Relaxed crystal structures

NaCu6In6 (Immm), relaxed in r2SCAN:
{"group": "Immm", "cell": {"a": 5.366, "b": 9.146, "c": 9.209}, "sites": [["Na", "2a", 0, 0, 0], ["Cu", "4h", 0, 0.2573, 0.5], ["Cu", "8k", 0.25, 0.25, 0.25], ["In", "4g", 0, 0.3352, 0], ["In", "4i", 0, 0, 0.3388], ["In", "4j", 0.5, 0, 0.1757]]}

Ni5Cu6 (C2/m), relaxed in r2SCAN:
{"group": "C2/m", "cell": {"a": 12.727, "b": 3.521, "c": 5.571, "beta": 105.36}, "sites": [["Ni", "2a", 0, 0, 0], ["Ni", "4i", 0.2716, 0, 0.3701], ["Ni", "4i", 0.3631, 0, 0.8143], ["Cu", "4i", 0.0909, 0, 0.4527], ["Cu", "4i", 0.1824, 0, 0.9109], ["Cu", "4i", 0.4536, 0, 0.2689]]}

BaCuZn2 (Cmcm), relaxed in r2SCAN:
{"group": "Cmcm", "cell": {"a": 4.13, "b": 11.775, "c": 7.46}, "sites": [["Ba", "4c", 0, 0.0351, 0.25], ["Cu", "4c", 0, 0.7667, 0.25], ["Zn", "8f", 0, 0.3045, 0.0667]]}
